Relaxed point defects in SO8La4Se2Cu2 (Ccce)

Each is one defect in a periodic cell, named by the atoms that it adds and removes. Nearby atoms may have rearranged, and its site needn't be the most stable one. Unless it was free, the lattice is the bulk crystal's, which may come from another functional.

Se in place of one Cu atom (Cu15La32O64S8Se17, charge -2, atomic moments summing to 0.7 μB), loosely relaxed in r2SCAN:
136
Lattice="0 11.6202 0 0 0 11.6203 16.1007 2.9051 5.8102" pbc="T T T"
O 0.908 0.833 0.812
O 0.897 6.615 0.835
O 3.645 4.425 1.443
O 3.715 1.522 1.478
O 3.601 7.366 1.529
O 3.653 10.212 1.452
O 0.903 3.711 2.098
O 0.888 9.586 2.117
La 5.003 2.925 2.827
S 0.014 2.875 2.93
La 2.474 5.812 2.946
La 4.906 8.759 2.95
La 2.498 11.656 2.927
Se 6.556 5.921 3.018
Se 6.669 11.39 3.246
O 0.935 2.051 3.742
O 0.895 7.898 3.733
O 3.741 4.331 4.315
O 3.747 1.444 4.367
Cu 8.051 1.479 4.395
Cu 8.03 4.391 4.381
O 3.665 7.251 4.416
O 3.641 10.153 4.357
Cu 8.052 7.301 4.466
Cu 8.154 9.958 4.55
O 0.937 4.962 5.006
O 0.889 10.787 4.977
La 2.543 2.914 5.792
La 11.163 2.879 5.81
S 16.09 2.914 5.806
S 0.005 5.78 5.814
La 4.924 5.827 5.819
Se 9.534 5.791 5.847
La 13.637 5.768 5.818
La 2.446 8.729 5.821
La 11.198 8.669 5.804
S 16.097 8.705 5.808
La 4.949 11.621 5.819
La 13.605 11.607 5.793
Se 6.605 2.927 5.869
Se 6.489 8.672 5.88
Se 9.545 11.587 5.864
O 0.906 0.826 6.62
O 15.206 7.851 6.621
O 15.187 13.707 6.632
O 0.89 6.619 6.65
O 12.41 4.296 7.247
O 3.692 4.402 7.246
Cu 8.05 7.286 7.19
Cu 8.069 10.056 7.231
O 12.461 10.09 7.213
O 3.655 10.212 7.235
O 3.713 1.509 7.3
Cu 8.046 4.394 7.284
O 12.438 7.191 7.29
O 3.646 7.305 7.288
Cu 8.052 13.024 7.261
O 12.418 13.015 7.289
O 0.902 3.688 7.87
O 15.2 4.953 7.924
O 0.89 9.566 7.907
O 15.203 10.816 7.872
Se 6.536 5.949 8.622
S 0.001 2.874 8.711
La 13.596 2.868 8.734
La 2.434 5.83 8.693
La 11.199 5.777 8.715
Se 9.557 8.639 8.663
La 4.872 8.736 8.708
La 13.68 8.662 8.701
Se 6.587 11.514 8.652
La 11.224 11.529 8.708
S 16.089 11.634 8.726
La 2.48 11.663 8.699
Se 9.461 2.861 8.762
La 4.935 2.98 8.762
O 0.912 2.061 9.544
O 15.22 6.598 9.583
O 0.864 7.905 9.555
O 15.165 12.43 9.563
Cu 8.203 4.642 9.886
Cu 8.255 12.692 10
O 3.614 4.383 10.119
Cu 8.079 10.056 10.128
O 12.537 10.125 10.096
O 3.618 10.154 10.121
O 3.708 1.485 10.184
O 12.373 4.319 10.161
O 12.476 7.219 10.173
O 3.584 7.309 10.176
Cu 8.067 7.277 10.158
O 12.392 13.067 10.204
O 15.188 3.728 10.785
O 0.899 4.997 10.77
O 15.217 9.504 10.78
O 0.886 10.801 10.782
Se 6.621 3.789 11.486
Se 9.845 11.267 11.49
La 11.092 2.83 11.631
La 2.487 2.942 11.623
S 16.093 2.903 11.615
La 13.613 5.729 11.631
Se 9.58 5.887 11.62
La 4.794 5.959 11.639
La 11.257 8.627 11.613
La 2.409 8.769 11.635
La 4.87 11.603 11.605
La 13.602 11.586 11.624
Se 6.613 8.703 11.657
Se 7.384 1.37 12.204
O 15.196 7.858 12.44
O 15.18 13.705 12.442
Cu 7.822 10.628 12.765
O 12.367 4.265 13.046
Cu 8.068 7.25 13.127
O 12.468 7.168 13.128
O 12.464 10.082 13.065
O 12.362 13.001 13.105
Cu 8.15 4.587 13.276
O 15.186 4.941 13.717
O 15.186 10.814 13.687
La 13.578 2.864 14.525
La 13.638 8.681 14.536
La 11.139 11.552 14.512
S 16.077 11.639 14.527
Se 9.491 2.956 14.608
La 11.179 5.78 14.552
Se 9.547 8.633 14.581
O 15.206 6.614 15.347
O 15.158 12.459 15.346
O 12.403 10.17 15.94
O 12.425 4.357 15.971
O 12.452 7.251 16.026
O 12.367 13.064 15.998
O 15.184 3.74 16.602
O 15.177 9.536 16.624

Se in place of one S atom (Cu16La32O64S7Se17, charge -2), loosely relaxed in r2SCAN:
136
Lattice="0 11.6202 0 0 0 11.6203 16.1007 2.9051 5.8102" pbc="T T T"
O 0.897 6.689 0.825
O 0.924 0.735 0.946
O 3.706 1.467 1.419
O 3.647 4.352 1.372
O 3.698 7.263 1.418
O 3.719 10.18 1.377
O 0.746 9.606 2.039
O 0.885 3.745 2.09
La 4.882 2.898 2.836
La 2.457 5.814 2.829
La 4.891 8.705 2.82
La 2.431 11.619 2.805
Se 6.589 11.606 2.847
Se 6.574 5.784 2.85
O 0.892 2.095 3.746
O 0.934 7.933 3.671
O 3.679 1.425 4.309
O 3.676 4.326 4.279
Cu 8.046 4.436 4.35
O 3.686 7.221 4.312
Cu 8.052 7.174 4.292
O 3.681 10.129 4.265
Cu 8.057 10.236 4.342
Cu 8.048 12.999 4.3
O 0.924 5.021 4.998
O 0.885 10.819 4.961
Se 6.606 2.903 5.72
La 4.896 5.797 5.741
Se 6.609 8.672 5.708
La 4.917 11.612 5.728
La 2.488 2.887 5.776
S 0 5.839 5.812
Se 9.497 5.823 5.84
La 2.5 8.709 5.761
S 16.096 8.76 5.813
Se 9.487 11.623 5.825
Se 16.024 14.192 5.842
La 11.163 2.913 5.879
La 13.668 5.722 5.857
La 11.23 8.696 5.861
La 13.574 11.697 5.955
O 0.919 0.84 6.623
O 15.185 7.931 6.633
O 0.883 6.672 6.653
O 14.57 13.861 6.919
O 3.77 10.146 7.143
O 3.768 1.499 7.189
Cu 8.05 4.278 7.205
O 3.7 4.377 7.189
O 3.707 7.251 7.214
Cu 8.064 10.054 7.164
Cu 8.046 1.556 7.254
O 12.325 4.367 7.306
O 12.427 7.233 7.337
Cu 8.055 7.315 7.25
O 12.376 10.145 7.308
O 12.146 13.001 7.379
O 0.944 9.471 7.782
O 0.905 3.739 7.859
O 15.16 5.019 7.924
O 15.137 10.773 7.931
La 5.029 8.662 8.609
Se 6.679 11.61 8.633
S 0.007 2.915 8.702
La 4.925 2.895 8.67
La 2.484 5.8 8.677
Se 6.62 5.775 8.659
S 16.083 5.829 8.736
S 0.049 8.724 8.687
La 2.525 11.561 8.682
S 16.043 11.634 8.724
Se 9.463 2.938 8.792
La 13.552 2.9 8.808
La 11.168 5.828 8.765
Se 9.479 8.709 8.756
La 13.613 8.723 8.756
La 11.087 11.597 8.809
O 0.914 2.098 9.524
O 0.945 7.858 9.482
O 15.195 6.662 9.581
O 15.148 12.395 9.619
O 3.783 1.451 10.137
O 3.661 4.305 10.099
O 3.726 7.219 10.106
O 4.062 10.066 10.052
Cu 8.058 4.438 10.239
O 12.338 4.426 10.247
Cu 8.067 7.147 10.15
O 12.401 7.305 10.243
Cu 8.043 10.231 10.227
O 12.383 10.182 10.211
Cu 8.044 13.001 10.193
O 12.33 13.077 10.292
O 1.65 10.839 10.542
O 15.171 3.755 10.82
O 0.9 5.024 10.799
O 15.212 9.575 10.782
La 2.522 8.818 11.445
La 2.423 2.793 11.574
Se 6.598 2.909 11.594
S 16.097 2.923 11.623
La 4.861 5.785 11.563
Se 6.654 8.662 11.599
La 4.948 11.603 11.551
La 11.167 2.919 11.72
Se 9.517 5.832 11.705
La 13.614 5.821 11.667
La 11.19 8.714 11.687
Se 9.485 11.621 11.716
La 13.601 11.626 11.673
O 15.181 7.922 12.437
O 15.203 13.72 12.465
Cu 8.038 1.551 13.113
Cu 8.056 4.309 13.064
O 12.416 4.349 13.119
Cu 8.056 7.324 13.146
Cu 8.052 10.078 13.103
O 12.403 10.142 13.114
O 12.418 7.25 13.152
O 12.416 13.053 13.168
O 15.197 4.997 13.687
O 15.148 10.832 13.748
Se 9.512 2.921 14.574
La 13.669 2.932 14.613
La 11.203 5.822 14.591
Se 9.539 8.716 14.593
La 13.642 8.73 14.591
La 11.212 11.635 14.606
O 15.204 6.652 15.337
O 15.351 12.523 15.357
O 12.368 4.394 16.011
O 12.417 10.195 16.016
O 12.451 7.276 16.055
O 12.414 13.104 16.067
O 15.103 3.69 16.511
O 15.194 9.599 16.613

Se in place of one S atom (Cu16La32O64S7Se17, charge -4), relaxed in r2SCAN:
136
Lattice="0 11.6202 0 0 0 11.6203 16.1007 2.9051 5.8102" pbc="T T T"
O 0.889 6.646 0.845
O 1.508 1.179 1.175
O 3.722 4.358 1.445
O 3.759 10.157 1.376
O 3.733 7.227 1.452
O 0.748 9.61 1.978
O 0.848 3.824 2.161
La 2.449 11.707 2.74
La 4.882 8.707 2.837
La 4.996 2.905 2.896
La 2.49 5.787 2.855
Se 6.63 5.793 2.878
Se 6.664 11.558 2.888
O 0.937 7.96 3.647
O 0.852 2.159 3.826
O 3.711 4.326 4.325
O 3.71 7.201 4.335
Cu 8.062 7.242 4.312
O 3.745 10.096 4.326
Cu 8.062 13.03 4.335
O 3.73 1.447 4.355
Cu 8.056 4.438 4.423
Cu 8.047 10.202 4.418
O 0.894 4.896 4.895
O 0.871 10.799 4.999
S 0.043 5.749 5.747
La 2.508 8.693 5.748
La 2.492 2.855 5.783
Se 6.638 2.886 5.784
La 4.903 5.772 5.769
La 13.569 5.845 5.841
Se 6.6 8.667 5.759
S 16.082 8.741 5.818
La 11.194 8.784 5.845
La 4.88 11.588 5.766
Se 9.496 11.634 5.841
La 11.104 2.962 5.869
Se 9.481 5.887 5.867
La 13.615 11.747 5.87
O 1.012 6.538 6.534
O 0.891 0.843 6.642
O 15.149 7.916 6.627
O 14.584 13.67 6.915
O 3.742 1.456 7.221
O 3.713 4.338 7.198
Cu 8.064 4.325 7.234
O 3.729 7.227 7.224
O 3.732 10.12 7.2
Cu 8.06 10.071 7.172
Cu 8.064 1.535 7.324
O 12.312 4.404 7.308
Cu 8.05 7.333 7.321
O 12.385 10.187 7.281
O 12.344 7.311 7.35
O 12.115 13.06 7.356
O 0.884 9.309 7.641
O 15.239 4.964 7.876
O 15.138 10.779 7.909
O 0.941 3.646 7.95
La 4.991 8.649 8.644
Se 6.682 11.594 8.649
La 4.887 2.842 8.704
La 2.507 5.753 8.689
Se 6.612 5.78 8.674
S 16.068 5.828 8.737
La 13.619 8.745 8.735
S 16.053 11.655 8.68
La 13.559 2.93 8.759
Se 9.498 2.977 8.782
La 11.155 5.861 8.771
Se 9.496 8.753 8.77
La 2.482 11.476 8.794
La 11.12 11.638 8.767
O 0.882 7.646 9.304
O 15.063 6.612 9.522
O 0.762 1.981 9.605
O 15.153 12.423 9.571
O 3.746 4.33 10.09
O 3.728 7.206 10.115
Cu 8.06 7.169 10.12
O 4.055 10.086 10.083
Cu 8.077 13.036 10.132
O 3.771 1.38 10.155
Cu 8.057 4.446 10.226
O 12.344 4.443 10.223
O 12.385 7.331 10.238
Cu 8.055 10.228 10.242
O 12.408 10.211 10.189
O 12.359 13.114 10.259
O 1.424 10.367 10.356
O 15.245 9.507 10.75
O 15.149 3.723 10.819
O 0.874 5.003 10.802
La 2.477 8.8 11.467
Se 6.658 2.913 11.569
S 16.081 2.912 11.643
La 4.872 5.772 11.587
Se 6.67 8.649 11.6
La 5.027 11.585 11.59
La 2.447 2.743 11.702
La 11.186 2.941 11.696
La 13.621 5.826 11.653
Se 9.53 5.863 11.671
La 11.189 8.745 11.66
La 13.616 11.649 11.655
Se 9.511 11.658 11.673
O 15.246 7.847 12.413
O 15.18 13.732 12.504
Cu 8.069 4.34 13.039
Cu 8.115 10.101 13.041
O 4.104 1.466 13.082
Cu 8.043 1.513 13.127
O 12.388 4.369 13.097
Cu 8.065 7.325 13.149
O 12.42 7.281 13.122
O 12.382 10.17 13.079
O 12.382 13.059 13.133
O 15.179 10.576 13.475
O 15.143 5.001 13.685
S 16.095 11.412 14.311
La 11.13 5.86 14.548
Se 9.479 2.935 14.557
S 16.061 5.774 14.556
Se 9.541 8.748 14.577
La 13.626 8.75 14.557
La 11.183 11.658 14.569
La 13.617 2.96 14.657
O 15.18 12.215 15.113
O 15.164 6.667 15.325
O 12.124 4.447 15.974
O 12.376 7.347 16.023
O 12.39 10.226 15.967
O 12.332 13.137 16.045
O 14.608 4.009 16.567
O 15.182 9.602 16.637
Se 15.598 14.258 17.172

Se in place of one S atom (Cu16La32O64S7Se17, charge -6), loosely relaxed in r2SCAN:
136
Lattice="0 11.6202 0 0 0 11.6203 16.1007 2.9051 5.8102" pbc="T T T"
S 0.061 5.847 0.123
O 1.021 6.527 1.026
O 1.524 1 1.157
O 4.086 1.44 1.549
O 3.736 4.302 1.515
O 3.799 10.117 1.506
O 3.811 7.169 1.576
O 0.913 3.784 2.164
O 0.899 9.536 2.162
La 2.414 11.654 2.82
La 4.998 2.848 2.98
La 2.532 5.724 2.963
Se 6.641 5.751 2.97
S 0.068 8.655 3
La 4.928 8.669 2.967
Se 6.642 11.525 2.994
O 1.081 7.841 3.739
O 0.848 2.114 3.808
Cu 8.052 1.505 4.3
Cu 8.038 7.387 4.285
O 3.717 1.402 4.442
O 3.75 4.282 4.418
O 3.765 7.157 4.443
O 3.737 10.048 4.431
Cu 8.053 4.336 4.505
Cu 8.033 10.099 4.492
O 0.901 4.731 4.916
O 0.919 10.882 5.027
S 0.046 5.684 5.661
La 13.634 5.846 5.727
La 11.103 3.039 5.772
Se 9.444 5.96 5.806
La 2.487 8.638 5.831
La 11.266 8.877 5.767
Se 9.468 11.67 5.781
La 2.486 2.82 5.854
Se 6.627 2.842 5.892
La 4.927 5.736 5.877
Se 6.569 8.654 5.885
La 4.823 11.542 5.89
La 13.841 11.945 5.866
O 1.027 6.505 6.391
O 0.859 0.856 6.726
O 15.195 7.89 6.659
Cu 8.038 4.47 7.201
O 12.318 4.481 7.215
Cu 8.037 10.196 7.188
O 12.436 10.274 7.227
O 12.043 13.181 7.225
O 14.675 13.335 7.247
O 3.674 1.395 7.327
O 3.741 4.282 7.278
O 3.714 7.188 7.324
O 12.361 7.378 7.27
O 3.655 10.085 7.324
Cu 7.986 7.232 7.392
Cu 8.045 13.018 7.377
O 0.852 9.232 7.716
O 0.947 3.785 7.793
O 15.298 4.96 7.799
O 15.274 10.709 8.009
La 13.657 2.951 8.578
La 11.145 11.72 8.634
Se 9.445 3.043 8.703
La 2.503 5.694 8.743
S 16.088 5.799 8.707
La 11.199 5.915 8.679
Se 9.483 8.793 8.691
La 13.624 8.801 8.659
La 4.842 2.757 8.803
Se 6.565 5.76 8.781
La 4.9 8.639 8.782
Se 6.62 11.559 8.755
La 2.311 11.386 8.944
O 0.572 7.225 8.968
O 15.067 6.582 9.46
O 0.812 2.36 9.625
O 15.31 12.272 9.769
Cu 8.061 1.516 10.06
Cu 8.044 7.302 10.079
O 12.378 10.264 10.113
O 12.329 13.191 10.134
O 3.688 1.317 10.242
O 3.729 4.264 10.171
O 12.33 4.527 10.169
O 3.664 7.163 10.227
O 12.387 7.396 10.174
O 3.961 10.084 10.228
Cu 8.035 4.378 10.281
O 1.285 9.815 10.295
Cu 8.041 10.104 10.281
O 15.295 9.363 10.557
O 15.146 3.754 10.869
O 0.919 5.034 10.863
La 11.191 3.037 11.587
Se 9.501 5.934 11.603
La 13.608 5.897 11.593
La 11.187 8.825 11.583
Se 9.478 11.709 11.581
La 13.528 11.746 11.551
Se 6.647 2.867 11.655
S 16.082 2.937 11.679
La 4.86 5.703 11.663
Se 6.635 8.624 11.686
La 2.475 8.716 11.696
La 4.993 11.56 11.68
La 2.385 2.679 11.779
O 15.2 7.889 12.362
O 15.196 13.703 12.494
Cu 8.066 4.452 12.965
O 12.366 4.49 13.014
Cu 8.066 10.237 12.977
O 12.319 10.262 13.023
O 12.337 13.164 13.032
O 12.413 7.393 13.053
O 15.106 10.655 13.06
Cu 8.046 7.247 13.209
Cu 8.04 13.005 13.195
O 15.165 5.155 13.692
S 15.962 11.239 14.136
Se 9.444 2.987 14.49
La 11.146 5.975 14.48
S 16.075 5.998 14.494
Se 9.499 8.821 14.505
La 13.629 8.882 14.479
La 11.23 11.764 14.546
La 13.647 3.083 14.598
O 14.986 11.857 15.025
O 15.188 6.963 15.18
O 12.089 4.544 15.894
O 12.406 7.427 15.937
O 12.393 10.273 15.895
O 12.366 13.235 15.971
Se 15.935 14.279 16.344
O 14.642 4.132 16.457
O 15.332 9.737 16.856

Se in place of one S atom (Cu16La32O64S7Se17, charge -3, atomic moments summing to 0.8 μB), relaxed in r2SCAN:
136
Lattice="0 11.6202 0 0 0 11.6203 16.1007 2.9051 5.8102" pbc="T T T"
O 0.875 6.639 0.829
O 1.486 1.109 1.073
O 3.724 4.374 1.445
O 3.776 10.178 1.394
O 4.065 1.489 1.476
O 3.728 7.245 1.461
O 0.72 9.638 1.961
O 0.875 3.807 2.143
La 2.489 11.716 2.754
La 4.994 2.928 2.91
La 2.482 5.806 2.855
Se 6.627 5.795 2.886
La 4.887 8.714 2.857
Se 6.663 11.568 2.889
O 0.913 7.979 3.627
O 0.882 2.143 3.802
O 3.694 4.341 4.327
O 3.68 7.224 4.349
Cu 8.069 7.232 4.323
O 3.724 10.116 4.325
Cu 8.065 13.039 4.336
O 3.728 1.458 4.357
Cu 8.053 4.423 4.413
Cu 8.044 10.185 4.394
O 0.892 4.972 4.957
O 0.866 10.783 4.979
La 2.487 2.872 5.793
Se 6.634 2.894 5.783
La 11.144 2.912 5.842
S 0.005 5.807 5.79
La 4.883 5.791 5.776
Se 9.51 5.845 5.843
La 13.596 5.791 5.811
La 2.484 8.724 5.77
Se 6.601 8.663 5.752
La 11.171 8.71 5.826
S 16.077 8.726 5.803
La 4.887 11.604 5.77
Se 9.497 11.619 5.824
Se 15.781 14.393 5.841
La 13.546 11.627 5.862
O 0.881 0.831 6.621
O 0.914 6.628 6.612
O 15.158 7.887 6.613
O 14.509 13.63 6.786
O 3.745 1.481 7.223
Cu 8.066 4.327 7.234
O 3.689 4.364 7.209
O 3.697 7.246 7.229
O 3.737 10.134 7.193
Cu 8.067 10.062 7.162
Cu 8.063 1.536 7.312
O 12.344 4.357 7.277
Cu 8.038 7.288 7.279
O 12.377 7.251 7.318
O 12.356 10.125 7.268
O 12.124 13.005 7.354
O 0.89 9.439 7.766
O 0.911 3.659 7.938
O 15.245 4.965 7.876
O 15.122 10.784 7.887
La 4.999 8.657 8.64
Se 6.693 11.597 8.64
La 4.902 2.876 8.697
La 2.487 5.786 8.705
Se 6.612 5.778 8.669
La 11.165 5.827 8.742
S 16.092 5.824 8.73
S 0.002 8.666 8.654
Se 9.494 8.711 8.741
La 13.615 8.714 8.722
S 16.029 11.666 8.659
La 13.538 2.885 8.755
Se 9.508 2.962 8.764
La 2.505 11.509 8.792
La 11.09 11.597 8.764
O 0.89 7.785 9.436
O 15.111 6.617 9.529
O 15.123 12.437 9.542
O 0.783 1.994 9.599
O 3.731 4.344 10.094
O 3.73 7.215 10.117
Cu 8.061 7.169 10.122
O 4.087 10.094 10.081
Cu 8.073 13.041 10.136
O 3.801 1.413 10.16
Cu 8.059 4.44 10.218
O 12.352 4.409 10.193
O 12.396 7.302 10.216
Cu 8.037 10.189 10.204
O 12.397 10.185 10.17
O 12.343 13.089 10.245
O 1.519 10.517 10.469
O 15.155 3.718 10.784
O 0.874 5.003 10.776
O 15.209 9.551 10.774
La 2.503 8.819 11.473
Se 6.663 2.918 11.574
S 16.076 2.903 11.616
La 4.879 5.791 11.59
La 13.62 5.807 11.631
Se 6.664 8.64 11.599
La 11.187 8.717 11.644
La 5.035 11.602 11.589
La 13.607 11.629 11.64
La 2.488 2.773 11.685
La 11.152 2.917 11.661
Se 9.532 5.848 11.66
Se 9.488 11.621 11.661
O 15.202 7.89 12.435
O 15.16 13.718 12.461
Cu 8.069 4.344 13.047
Cu 8.042 1.507 13.119
O 12.381 4.343 13.062
Cu 8.06 7.314 13.145
O 12.417 7.25 13.108
Cu 8.075 10.066 13.055
O 12.389 10.143 13.06
O 12.369 13.041 13.111
O 15.144 4.982 13.687
O 15.129 10.766 13.669
Se 9.495 2.925 14.548
La 11.145 5.835 14.533
La 13.623 8.726 14.545
La 11.167 11.623 14.545
La 13.59 2.928 14.563
S 16.058 5.766 14.552
Se 9.544 8.722 14.566
O 15.15 6.634 15.339
O 15.248 12.426 15.313
O 12.225 4.414 15.947
O 12.392 7.301 16.014
O 12.367 10.18 15.954
O 12.35 13.092 16.012
O 14.72 3.818 16.546
O 15.16 9.57 16.618

Se in place of one S atom (Cu16La32O64S7Se17, charge -5, atomic moments summing to 0.7 μB), relaxed in r2SCAN:
136
Lattice="0 11.6202 0 0 0 11.6203 16.1007 2.9051 5.8102" pbc="T T T"
S 0.037 5.843 0.082
O 1.555 0.769 0.829
O 1 6.555 0.958
O 3.986 1.453 1.538
O 3.727 4.303 1.49
O 3.789 10.109 1.477
O 3.795 7.173 1.554
O 0.943 3.767 2.119
O 0.909 9.486 2.162
S 0.017 2.871 2.848
La 2.387 11.628 2.753
La 2.522 5.736 2.942
La 4.975 2.848 2.963
Se 6.633 5.76 2.955
S 0.07 8.613 3.004
La 4.917 8.668 2.954
Se 6.616 11.531 2.97
O 0.898 2.076 3.73
O 1.074 7.78 3.735
Cu 8.042 1.484 4.29
Cu 8.041 7.378 4.29
O 3.688 1.396 4.405
O 3.724 4.281 4.392
O 3.753 7.166 4.431
O 3.689 10.061 4.38
Cu 8.04 4.341 4.484
Cu 8.032 10.111 4.483
O 0.864 4.782 4.933
O 0.902 10.916 4.996
S 0.013 5.71 5.713
La 13.622 5.847 5.741
La 2.469 2.821 5.83
La 11.105 3.028 5.783
Se 9.437 5.937 5.814
La 2.471 8.649 5.809
La 11.254 8.859 5.789
La 4.809 11.551 5.839
Se 9.469 11.67 5.783
Se 6.604 2.836 5.856
La 4.919 5.739 5.851
Se 6.564 8.663 5.863
La 13.785 11.908 5.921
O 0.983 6.522 6.471
O 0.876 0.846 6.743
O 15.204 7.883 6.653
Cu 8.037 4.399 7.188
O 12.317 4.472 7.229
Cu 8.04 10.192 7.189
O 12.039 13.17 7.248
O 3.68 1.413 7.297
O 3.716 4.296 7.252
O 3.699 7.202 7.296
O 12.359 7.365 7.286
O 3.657 10.099 7.287
O 12.429 10.262 7.251
O 14.667 13.292 7.288
Cu 8.027 7.272 7.383
Cu 8.058 13.044 7.351
O 15.361 4.924 7.732
O 0.871 9.35 7.735
O 0.93 3.767 7.815
O 15.265 10.675 8.018
La 13.647 2.941 8.595
Se 9.449 3.024 8.728
La 2.489 5.713 8.729
Se 6.58 5.762 8.75
La 11.186 5.898 8.693
La 4.921 8.637 8.737
Se 9.492 8.795 8.703
La 13.62 8.783 8.678
Se 6.623 11.571 8.727
La 11.146 11.71 8.675
La 4.863 2.791 8.756
La 2.382 11.437 8.894
O 0.719 7.443 9.123
O 15.098 6.539 9.421
O 0.785 2.361 9.668
O 15.335 12.235 9.787
Cu 8.047 1.49 10.087
Cu 8.044 7.293 10.086
O 12.382 10.249 10.134
O 3.725 1.346 10.201
O 3.712 4.264 10.155
O 12.326 4.514 10.185
O 3.69 7.162 10.205
O 12.394 7.375 10.184
O 3.974 10.082 10.182
O 12.357 13.165 10.164
Cu 8.035 4.379 10.281
Cu 8.046 10.127 10.263
O 1.335 10.015 10.406
O 15.244 9.417 10.647
O 0.897 5.036 10.817
O 15.172 3.824 10.882
Se 6.625 2.867 11.647
La 11.208 3.009 11.6
Se 9.495 5.922 11.611
La 13.603 5.882 11.606
La 11.181 8.808 11.593
Se 9.481 11.701 11.6
La 13.572 11.717 11.578
La 2.41 2.702 11.715
S 16.086 2.964 11.672
La 4.873 5.702 11.65
Se 6.628 8.636 11.661
La 2.512 8.688 11.664
La 4.969 11.565 11.664
O 15.176 7.887 12.403
O 15.181 13.729 12.467
Cu 8.058 4.434 12.966
O 12.381 4.458 13.04
Cu 8.056 10.217 12.989
O 12.338 10.241 13.026
O 12.391 7.367 13.067
O 12.368 13.147 13.061
Cu 8.037 7.275 13.192
Cu 8.034 13.01 13.187
O 15.128 10.7 13.262
O 15.164 5.114 13.723
S 16.024 11.371 14.248
Se 9.443 2.976 14.493
La 11.124 5.954 14.49
S 16.058 5.983 14.515
Se 9.499 8.819 14.518
La 13.606 8.853 14.5
La 13.627 3.078 14.601
La 11.234 11.749 14.553
O 15.088 12.068 15.13
O 15.151 6.938 15.188
O 12.113 4.527 15.892
O 12.39 10.268 15.913
O 12.375 7.409 15.951
O 12.378 13.228 15.985
Se 16.033 14.311 16.514
O 14.61 4.044 16.551
O 15.27 9.701 16.806

S in place of one La atom (Cu16La31O64S9Se16, charge -1), loosely relaxed in r2SCAN:
136
Lattice="0 11.6202 0 0 0 11.6203 16.1007 2.9051 5.8102" pbc="T T T"
O 0.862 0.807 0.827
O 0.899 6.586 0.839
O 3.734 4.448 1.411
O 3.658 7.342 1.479
O 3.503 1.667 1.691
O 0.907 3.753 2.11
O 0.946 9.525 2.076
S 0.002 2.92 2.922
La 4.948 2.881 2.871
La 2.517 5.791 2.91
Se 6.622 5.819 2.894
S 0.032 8.715 2.918
La 4.993 8.703 2.891
Se 6.598 11.6 2.896
La 2.473 11.697 2.915
O 0.901 2.083 3.749
O 0.94 7.898 3.75
O 3.727 4.331 4.331
Cu 8.072 7.243 4.335
O 3.716 10.122 4.268
Cu 8.059 12.976 4.336
O 3.705 1.406 4.423
Cu 8.05 4.389 4.371
O 3.751 7.236 4.378
Cu 8.04 10.245 4.381
O 0.928 4.994 4.975
O 0.936 10.808 5.013
S 0.011 0.001 5.832
La 2.511 2.905 5.803
Se 6.643 2.891 5.789
La 11.172 2.905 5.811
S 0.025 5.822 5.804
La 4.966 5.793 5.801
Se 9.519 5.825 5.82
La 13.621 5.802 5.81
La 2.541 8.716 5.808
Se 6.621 8.711 5.792
La 11.185 8.713 5.815
La 4.949 11.623 5.804
Se 9.574 11.622 5.815
La 13.611 11.621 5.816
S 16.083 14.485 5.816
O 0.942 6.65 6.62
O 15.188 7.844 6.621
O 0.904 0.836 6.668
O 15.185 13.652 6.652
O 3.72 1.462 7.223
Cu 8.074 4.332 7.239
O 12.411 4.328 7.237
O 3.717 4.39 7.221
O 12.423 10.14 7.242
Cu 8.055 10.205 7.228
O 12.416 7.232 7.293
O 3.758 7.293 7.289
Cu 8.053 7.305 7.271
O 3.725 10.177 7.299
Cu 8.049 13.027 7.262
O 12.405 13.049 7.294
O 0.919 3.723 7.911
O 15.193 5.004 7.904
O 0.922 9.518 7.888
O 15.224 10.79 7.908
La 4.97 2.887 8.724
Se 9.488 2.911 8.731
La 13.624 2.904 8.718
La 2.523 5.796 8.696
Se 6.64 5.824 8.695
La 11.178 5.811 8.719
S 0 8.699 8.696
La 4.998 8.713 8.717
Se 9.504 8.726 8.723
La 13.625 8.714 8.72
Se 6.613 11.601 8.685
La 11.177 11.623 8.722
La 2.494 11.721 8.698
O 0.894 7.86 9.532
O 15.232 12.462 9.542
O 0.829 2.055 9.55
O 15.193 6.641 9.568
O 3.59 1.622 9.953
O 3.75 4.412 10.138
O 12.418 4.385 10.139
O 12.417 10.195 10.142
Cu 8.046 4.407 10.244
Cu 8.07 7.228 10.218
O 3.674 7.3 10.178
O 12.412 7.297 10.194
Cu 8.014 10.215 10.214
Cu 8.033 13.012 10.188
O 12.42 13.1 10.194
O 3.747 10.179 10.311
O 15.203 3.724 10.812
O 0.909 4.962 10.783
O 15.212 9.55 10.792
O 0.886 10.75 10.802
La 2.551 2.863 11.601
Se 6.61 2.918 11.608
La 11.179 2.906 11.622
La 4.951 5.821 11.607
Se 9.585 5.814 11.632
La 13.62 5.813 11.621
La 2.354 8.564 11.614
Se 6.628 8.676 11.609
La 11.174 8.723 11.623
S 4.024 11.219 11.599
Se 9.532 11.627 11.627
La 13.623 11.621 11.619
O 15.225 7.903 12.448
O 15.208 13.693 12.463
O 3.744 10.188 12.887
O 12.409 4.329 13.048
Cu 8.047 4.365 13.002
Cu 8.059 7.252 13.035
O 12.412 10.147 13.046
Cu 8.04 10.185 13.017
O 12.415 7.244 13.099
O 12.412 13.047 13.1
Cu 8.023 13.058 13.063
O 15.165 5.018 13.671
O 15.202 10.774 13.676
Se 9.488 2.914 14.532
La 13.616 2.908 14.526
La 11.181 5.812 14.526
S 16.076 5.818 14.521
Se 9.498 8.728 14.534
La 13.618 8.715 14.524
La 11.174 11.622 14.524
O 15.168 6.655 15.336
O 15.185 12.422 15.328
O 12.403 4.385 15.953
O 12.409 7.288 16.009
O 12.415 10.194 15.951
O 12.411 13.101 16.006
O 15.155 3.67 16.609
O 15.194 9.522 16.617
S 16.095 8.672 17.423
